Relaxed point defects in ZnGeP2 (I-42d)

Each is one defect in a periodic cell, named by the atoms that it adds and removes. Nearby atoms may have rearranged, and its site needn't be the most stable one. Unless it was free, the lattice is the bulk crystal's, which may come from another functional.

Fe in place of one Ge atom (FeGe11P24Zn12, charge -2, atomic moments summing to 3.5 μB), loosely relaxed in r2SCAN:
48
Lattice="2.7233 -8.1698 -5.3642 2.7233 8.1698 -5.3642 8.1698 -2.7233 5.3642" pbc="T T T"
Zn 5.439 -0.004 -10.693
Zn 5.493 -2.702 -8.056
Ge 8.17 -0.075 -8.044
Zn 5.396 2.699 -8.037
P 4.101 -4.087 -6.709
P 6.781 -1.31 -6.712
P 4.089 1.307 -6.697
Ge 5.443 -5.458 -5.367
Zn 8.112 -2.692 -5.397
Fe 5.44 -0.004 -5.376
Ge 10.863 -0.002 -5.369
Zn 2.766 2.699 -5.385
Ge 5.451 5.415 -5.371
Zn 2.749 -2.687 -5.338
Zn 8.159 2.674 -5.308
P 4.122 -6.817 -4.002
P 6.762 -4.075 -4.018
P 12.198 -4.072 -4
P 4.146 -1.352 -4.029
P 9.502 -1.352 -4.045
P 6.747 1.332 -4.031
P 4.127 4.061 -4.015
Zn 8.164 -5.435 -2.688
Ge 5.377 -2.734 -2.676
Ge 10.881 -2.646 -2.677
Zn 2.75 -0.047 -2.694
Zn 8.152 0.048 -2.693
Ge 5.513 2.709 -2.687
Ge 10.905 2.708 -2.667
P 6.8 -6.833 -1.359
P 9.538 -4.055 -1.354
P 6.82 -1.404 -1.366
P 4.09 1.394 -1.354
P 9.528 -9.512 -1.335
P 4.08 -4.125 -1.316
P 1.357 -1.38 -1.316
P 9.539 1.38 -1.313
P 6.8 4.098 -1.313
Ge 8.172 -2.727 -0.008
Zn 5.47 -0.001 -0.037
Ge 8.168 2.741 -0.006
P 9.503 -6.8 1.315
P 4.093 -1.365 1.295
P 9.522 -1.368 1.342
P 6.841 1.358 1.345
P 6.847 -4.096 1.351
Zn 5.445 -2.724 2.673
Ge 8.19 -0.007 2.691

Fe in place of one Ge atom (FeGe11P24Zn12, atomic moments summing to 3.5 μB), relaxed in r2SCAN:
48
Lattice="2.7233 -8.1698 -5.3642 2.7233 8.1698 -5.3642 8.1698 -2.7233 5.3642" pbc="T T T"
Zn 5.447 0.007 -10.716
Zn 5.451 -2.726 -8.072
Ge 8.175 -0.024 -8.043
P 4.096 -4.093 -6.708
P 6.754 -1.306 -6.73
P 4.132 1.308 -6.73
Ge 5.444 -5.457 -5.372
Zn 8.112 -2.704 -5.355
Fe 5.436 -0.008 -5.357
Ge 10.882 -0.009 -5.373
Zn 2.763 2.699 -5.357
Ge 5.447 5.437 -5.366
Zn 2.732 -2.712 -5.347
Zn 8.174 2.694 -5.318
P 4.115 -6.813 -4.017
P 6.764 -4.082 -4.016
P 12.217 -4.077 -4.026
P 4.147 -1.373 -4.038
P 9.525 -1.355 -4.037
P 6.742 1.356 -4.038
P 4.128 4.066 -4.018
Zn 2.714 -5.438 -2.699
Zn 8.169 -5.445 -2.687
Ge 5.41 -2.737 -2.657
Ge 10.885 -2.702 -2.677
Zn 2.736 -0.028 -2.692
Zn 8.156 0.018 -2.692
Ge 5.477 2.72 -2.663
Ge 10.9 2.713 -2.664
P 6.814 -1.392 -1.352
P 4.086 1.38 -1.353
P 9.534 -9.516 -1.346
P 6.806 -6.823 -1.343
P 4.083 -4.103 -1.316
P 9.531 -4.068 -1.348
P 1.364 -1.377 -1.33
P 9.532 1.365 -1.336
P 6.802 4.098 -1.323
Ge 8.17 -2.729 -0.003
Zn 5.458 0.004 -0.016
Ge 8.164 2.727 0.004
P 9.497 -6.802 1.326
P 4.077 -1.36 1.321
P 9.52 -1.371 1.336
P 6.836 1.355 1.344
P 6.841 -4.092 1.353
Zn 5.446 -2.719 2.676
Ge 8.187 -0.004 2.688

Fe in place of one Ge atom (FeGe11P24Zn12, charge +2, atomic moments summing to 2.1 μB), loosely relaxed in r2SCAN:
48
Lattice="2.7233 -8.1698 -5.3642 2.7233 8.1698 -5.3642 8.1698 -2.7233 5.3642" pbc="T T T"
Zn 5.417 -2.732 -8.043
Ge 8.18 -0.007 -8.026
P 4.099 -4.106 -6.683
P 4.129 1.319 -6.666
P 6.772 -1.305 -6.637
Fe 5.426 -0.015 -5.414
Ge 5.435 -5.465 -5.344
Zn 8.168 -2.764 -5.329
P 4.215 -1.28 -4.08
P 6.663 1.279 -4.103
P 4.098 -6.835 -3.999
P 6.783 -4.1 -4.008
P 12.234 -4.075 -4.032
P 9.557 -1.366 -4.039
P 4.109 4.092 -4.021
Zn 8.188 -5.459 -2.683
Zn 2.741 -5.434 -2.687
Ge 5.467 -2.733 -2.662
Ge 10.9 -2.728 -2.666
Zn 2.703 0.025 -2.691
Zn 8.178 -0.029 -2.702
Ge 5.419 2.718 -2.669
Ge 10.894 2.719 -2.68
P 1.372 -1.374 -1.359
P 9.508 1.38 -1.376
P 6.81 4.066 -1.36
P 9.535 -9.525 -1.347
P 6.824 -6.839 -1.334
P 4.077 -4.066 -1.331
P 9.525 -4.057 -1.343
P 6.806 -1.371 -1.344
P 4.074 1.367 -1.334
Ge 8.192 -8.186 -0.005
Zn 5.468 -5.48 -0.021
Zn 10.887 -5.432 -0.017
Ge 2.723 -2.707 0
Ge 8.157 -2.728 -0.004
Zn 0.008 0.005 -0.003
Zn 5.451 0.006 0.007
Zn 10.881 0.03 0.013
Ge 8.16 2.72 0.01
P 6.814 -4.097 1.344
P 4.061 -1.354 1.344
P 9.507 -1.355 1.321
P 6.842 1.351 1.35
P 9.521 -6.8 1.351
Zn 5.445 -2.717 2.673
Ge 8.178 -0.004 2.699

Fe in place of one Ge atom (FeGe11P24Zn12, charge -4, atomic moments summing to 2.3 μB), relaxed in r2SCAN:
48
Lattice="2.7233 -8.1698 -5.3642 2.7233 8.1698 -5.3642 8.1698 -2.7233 5.3642" pbc="T T T"
Zn 5.428 0 -10.681
Zn 5.523 -2.699 -8.051
Ge 8.151 -0.075 -8.031
Zn 5.373 2.672 -7.999
P 4.098 -4.084 -6.707
P 6.744 -1.279 -6.68
P 4.122 1.264 -6.644
Ge 5.423 -5.471 -5.373
Zn 8.105 -2.678 -5.428
Fe 5.438 -0.009 -5.365
Ge 10.859 0.015 -5.372
Zn 2.771 2.691 -5.413
Zn 2.747 -2.686 -5.32
Zn 8.138 2.666 -5.304
P 4.149 -1.321 -4.076
P 6.738 1.288 -4.082
P 4.096 -6.809 -3.979
P 6.758 -4.07 -4.038
P 12.204 -4.077 -3.984
P 9.498 -1.357 -4.048
P 4.141 4.054 -4.027
Zn 8.15 -5.421 -2.689
Ge 5.348 -2.72 -2.71
Ge 10.886 -2.631 -2.66
Zn 2.765 -0.053 -2.703
Zn 8.141 0.049 -2.712
Ge 5.539 2.686 -2.713
P 6.793 -6.814 -1.352
P 6.801 -1.401 -1.38
P 9.541 -9.51 -1.324
P 4.082 -4.128 -1.314
P 9.543 -4.071 -1.341
P 1.355 -1.37 -1.31
P 4.097 1.399 -1.348
P 9.535 1.378 -1.315
P 6.804 4.09 -1.319
Ge 2.761 -2.748 0.001
Ge 8.179 -2.727 -0.017
Zn 5.471 -0.003 -0.039
Ge 8.175 2.744 -0.001
P 9.51 -6.805 1.33
P 6.85 -4.096 1.335
P 4.127 -1.364 1.325
P 9.538 -1.367 1.347
P 6.826 1.369 1.345
Ge 8.176 -5.446 2.686
Zn 5.466 -2.734 2.68
Ge 8.191 -0.007 2.682

Fe in place of one Ge atom (FeGe11P24Zn12, charge -3, atomic moments summing to 2.7 μB), relaxed in r2SCAN:
48
Lattice="2.7233 -8.1698 -5.3642 2.7233 8.1698 -5.3642 8.1698 -2.7233 5.3642" pbc="T T T"
Zn 5.44 -0.002 -10.688
Zn 5.512 -2.697 -8.045
Ge 8.15 -0.101 -8.029
Zn 5.381 2.682 -8.018
P 4.098 -4.082 -6.705
P 6.749 -1.295 -6.677
P 4.119 1.286 -6.659
Ge 5.442 -5.461 -5.366
Zn 8.106 -2.682 -5.42
Fe 5.44 -0.001 -5.366
Ge 10.846 -0.004 -5.365
Zn 2.773 2.693 -5.41
Ge 5.453 5.408 -5.374
Zn 2.751 -2.681 -5.319
Zn 8.147 2.665 -5.287
P 4.157 -1.327 -4.062
P 6.736 1.304 -4.055
P 4.121 -6.816 -3.993
P 6.759 -4.069 -4.022
P 12.204 -4.073 -3.994
P 9.494 -1.36 -4.042
P 4.13 4.055 -4.015
Zn 8.16 -5.429 -2.689
Ge 5.359 -2.72 -2.688
Ge 10.9 -2.624 -2.666
Zn 2.76 -0.051 -2.711
Zn 8.146 0.054 -2.707
Ge 5.533 2.698 -2.697
Ge 10.907 2.705 -2.669
P 6.791 -6.834 -1.363
P 9.544 -4.052 -1.357
P 6.818 -1.401 -1.37
P 4.091 1.395 -1.356
P 9.526 -9.507 -1.332
P 4.082 -4.132 -1.315
P 1.359 -1.376 -1.319
P 9.538 1.377 -1.314
P 6.803 4.105 -1.314
Ge 8.174 -2.724 -0.015
Zn 5.471 0 -0.036
Ge 8.176 2.749 -0.014
P 9.498 -6.81 1.314
P 6.852 -4.094 1.349
P 4.095 -1.369 1.291
P 9.521 -1.359 1.336
P 6.848 1.361 1.344
Zn 5.448 -2.722 2.671
Ge 8.195 -0.006 2.693

Fe in place of one Ge atom (FeGe11P24Zn12, charge -1, atomic moments summing to 4.2 μB), loosely relaxed in r2SCAN:
48
Lattice="2.7233 -8.1698 -5.3642 2.7233 8.1698 -5.3642 8.1698 -2.7233 5.3642" pbc="T T T"
Zn 5.448 -0.005 -10.713
Zn 5.469 -2.718 -8.035
Ge 8.17 -0.032 -8.048
Zn 5.418 2.707 -8.029
P 4.088 -4.113 -6.7
P 6.802 -1.314 -6.703
P 4.072 1.317 -6.693
Ge 5.452 -5.456 -5.365
Zn 8.142 -2.714 -5.384
Fe 5.436 -0.006 -5.375
Ge 10.885 0 -5.367
Zn 2.733 2.72 -5.376
Ge 5.457 5.433 -5.363
Zn 2.732 -2.711 -5.346
Zn 8.17 2.689 -5.333
P 4.109 -6.811 -4.015
P 6.787 -4.089 -4.021
P 12.224 -4.076 -4.004
P 4.14 -1.362 -4.036
P 9.524 -1.35 -4.041
P 6.747 1.344 -4.035
P 4.106 4.084 -4.024
Zn 8.174 -5.446 -2.684
Ge 5.416 -2.739 -2.69
Ge 10.88 -2.684 -2.679
Zn 2.739 -0.034 -2.693
Zn 8.154 0.023 -2.689
Ge 5.474 2.725 -2.697
P 6.807 -1.401 -1.352
P 4.09 1.388 -1.355
P 9.537 -9.509 -1.338
P 6.811 -6.836 -1.349
P 4.087 -4.09 -1.327
P 9.534 -4.061 -1.344
P 1.364 -1.392 -1.33
P 9.528 1.39 -1.336
P 6.807 4.073 -1.33
Ge 8.17 -2.727 -0.006
Zn 5.452 -0.003 -0.021
Ge 8.172 2.738 0.006
P 9.509 -6.809 1.342
P 6.832 -4.088 1.343
P 4.083 -1.365 1.329
P 9.515 -1.369 1.345
P 6.83 1.359 1.334
Ge 8.172 -5.449 2.683
Zn 5.451 -2.724 2.683
Ge 8.176 -0.001 2.678

Fe in place of one Ge atom (FeGe11P24Zn12, charge +1, atomic moments summing to 2.9 μB), loosely relaxed in r2SCAN:
48
Lattice="2.7233 -8.1698 -5.3642 2.7233 8.1698 -5.3642 8.1698 -2.7233 5.3642" pbc="T T T"
Zn 5.416 -2.735 -8.058
Ge 8.152 -0.034 -8.015
Zn 5.447 2.708 -8.042
P 4.081 -4.121 -6.711
P 6.726 -1.338 -6.676
P 4.104 1.287 -6.685
Ge 5.425 -5.481 -5.373
Ge 10.882 -0.036 -5.375
Zn 2.726 2.741 -5.364
Zn 8.125 -2.74 -5.34
Fe 5.428 0 -5.349
P 4.128 -1.384 -4.104
P 6.728 1.37 -4.082
P 4.097 -6.843 -4.007
P 6.763 -4.115 -4.025
P 12.214 -4.083 -4.038
P 9.529 -1.374 -4.034
P 4.11 4.085 -4.026
Zn 8.158 -5.48 -2.695
Ge 5.43 -2.741 -2.692
Ge 10.878 -2.737 -2.668
Zn 2.721 0.004 -2.722
Zn 8.159 0.004 -2.714
Ge 5.463 2.735 -2.682
Ge 10.89 2.716 -2.69
P 9.526 -9.533 -1.357
P 9.51 -4.097 -1.356
P 1.367 -1.377 -1.37
P 6.793 -1.38 -1.374
P 4.08 1.376 -1.374
P 9.511 1.382 -1.367
P 6.802 -6.845 -1.335
P 4.073 -4.086 -1.331
P 6.798 4.097 -1.339
Zn 5.481 -5.455 0.017
Zn 10.867 -5.484 0.001
Ge 2.714 -2.717 -0.012
Ge 8.165 -2.724 -0.035
Zn 5.438 0.005 -0.024
Ge 8.145 2.723 -0.001
P 9.493 -6.839 1.345
P 6.838 -4.071 1.333
P 4.054 -1.356 1.327
P 9.509 -1.363 1.304
P 6.828 1.34 1.334
Zn 5.436 -2.717 2.661
Ge 8.172 -0.019 2.678
Zn 8.167 -2.728 5.357
